Relaxed structures: Im-3m Ta(111) on F-43m ZnSe(111)A

3 cells of Ta(111) on 4 of ZnSe(111)A, with [11-2] along [10-1]; the film is strained by −1.1% and −1.1% in the plane and +1.2% along its normal. The learned potential PET-MAD placed the film on the substrate, for up to three pairs of terminations. DFT then relaxed up to 6 Å on each side of the interface, with the rest of the substrate held and the rest of the film rigid, and the same atoms of each slab alone.

The interface (Se28Ta39Zn28), relaxed in r2SCAN+rVV10:
95
Lattice="7.9828 0 0 -3.9914 6.9133 0 0 0 48" pbc="T T F"
Se 3.997 2.266 7.208
Se -1.95 5.787 7.214
Se 1.966 5.786 7.21
Zn 4 0.006 8.188
Zn 2.423 3.704 8.236
Zn 5.571 3.703 8.237
Zn 3.998 6.431 8.236
Se 0.004 0.018 10.611
Se 3.994 0.002 10.637
Se 1.983 3.449 10.61
Se -1.98 3.45 10.614
Zn 2.017 1.144 11.434
Zn 5.972 1.144 11.433
Zn 0.002 4.631 11.433
Zn 3.991 4.611 11.442
Se 1.996 1.152 13.88
Se 5.987 1.152 13.88
Se 0 4.609 13.88
Se 3.991 4.609 13.88
Zn 0 2.304 14.694
Zn 3.991 2.304 14.694
Zn -1.996 5.761 14.694
Zn 1.996 5.761 14.694
Se 0 2.304 17.139
Se 3.991 2.304 17.139
Se -1.996 5.761 17.139
Se 1.996 5.761 17.139
Zn 0 0 17.953
Zn 3.991 0 17.953
Zn -1.996 3.457 17.953
Zn 1.996 3.457 17.953
Se 0 0 20.398
Se 3.991 0 20.398
Se -1.996 3.457 20.398
Se 1.996 3.457 20.398
Zn 1.996 1.152 21.212
Zn 5.987 1.152 21.212
Zn 0 4.609 21.212
Zn 3.991 4.609 21.212
Se 1.996 1.152 23.657
Se 5.987 1.152 23.657
Se 0 4.609 23.657
Se 3.991 4.609 23.657
Zn -1.983 5.748 24.254
Zn 1.986 5.779 24.471
Zn 0.008 2.249 24.582
Zn 4.032 2.299 24.556
Se -0.753 3.197 26.653
Se 3.152 1.965 26.824
Se 2.054 6.187 26.869
Zn 5.543 1.623 27.748
Zn 1.694 3.858 27.805
Se -2.57 5.479 27.928
Zn 4.315 3.657 28.933
Zn 0.467 6.051 28.924
Se 0.448 1.405 29.097
Ta -0.906 3.697 29.397
Ta 3.107 1.47 29.513
Ta 3.144 6.012 29.51
Ta 5.764 1.443 30.48
Ta 1.792 3.76 30.503
Ta -2.161 6.061 30.475
Ta 0.464 6.049 31.503
Ta 0.462 1.435 31.63
Ta 4.479 3.753 31.554
Ta 3.139 1.448 32.428
Ta -0.849 3.759 32.424
Ta 3.137 6.063 32.444
Ta 5.787 1.445 33.388
Ta 1.788 3.735 33.408
Ta -2.178 6.047 33.394
Ta 0.463 1.438 34.421
Ta 4.464 3.742 34.4
Ta 0.473 6.046 34.408
Ta 3.122 1.423 35.326
Ta -0.87 3.727 35.326
Ta 3.122 6.031 35.326
Ta 5.782 1.423 36.286
Ta 1.791 3.727 36.286
Ta -2.201 6.032 36.286
Ta 0.46 1.423 37.261
Ta 4.452 3.727 37.261
Ta 0.46 6.032 37.261
Ta 3.122 1.425 38.171
Ta -0.87 3.729 38.171
Ta 3.122 6.033 38.171
Ta 5.783 1.423 39.284
Ta 1.792 3.728 39.284
Ta -2.199 6.032 39.284
Ta 0.46 1.423 40.041
Ta 4.451 3.727 40.041
Ta 0.46 6.031 40.041
Ta 3.117 1.427 40.803
Ta -0.874 3.731 40.803
Ta 3.117 6.035 40.803

The strained slab of Im-3m Ta(111) alone (Ta39), relaxed in r2SCAN+rVV10:
39
Lattice="7.9828 0 0 -3.9914 6.9133 0 0 0 24" pbc="T T F"
Ta 3.115 1.399 6.531
Ta -0.876 3.703 6.531
Ta 3.115 6.007 6.531
Ta 5.772 1.391 7.275
Ta 1.781 3.696 7.275
Ta -2.211 6 7.275
Ta 0.443 1.379 8.057
Ta 4.434 3.683 8.057
Ta 0.443 5.987 8.057
Ta 3.116 1.4 9.161
Ta -0.876 3.704 9.161
Ta 3.116 6.008 9.161
Ta 5.777 1.401 10.07
Ta 1.786 3.706 10.07
Ta -2.205 6.01 10.07
Ta 0.466 1.42 11.015
Ta 4.458 3.724 11.015
Ta 0.466 6.029 11.015
Ta 3.128 1.422 11.994
Ta -0.863 3.726 11.994
Ta 3.128 6.03 11.994
Ta 5.789 1.422 12.954
Ta 1.797 3.727 12.954
Ta -2.194 6.031 12.954
Ta 0.467 1.422 13.929
Ta 4.458 3.726 13.929
Ta 0.467 6.031 13.929
Ta 3.129 1.424 14.839
Ta -0.863 3.728 14.839
Ta 3.129 6.033 14.839
Ta 5.79 1.422 15.952
Ta 1.799 3.727 15.952
Ta -2.193 6.031 15.952
Ta 0.467 1.422 16.709
Ta 4.458 3.726 16.709
Ta 0.466 6.03 16.709
Ta 3.124 1.426 17.471
Ta -0.868 3.73 17.471
Ta 3.124 6.035 17.471
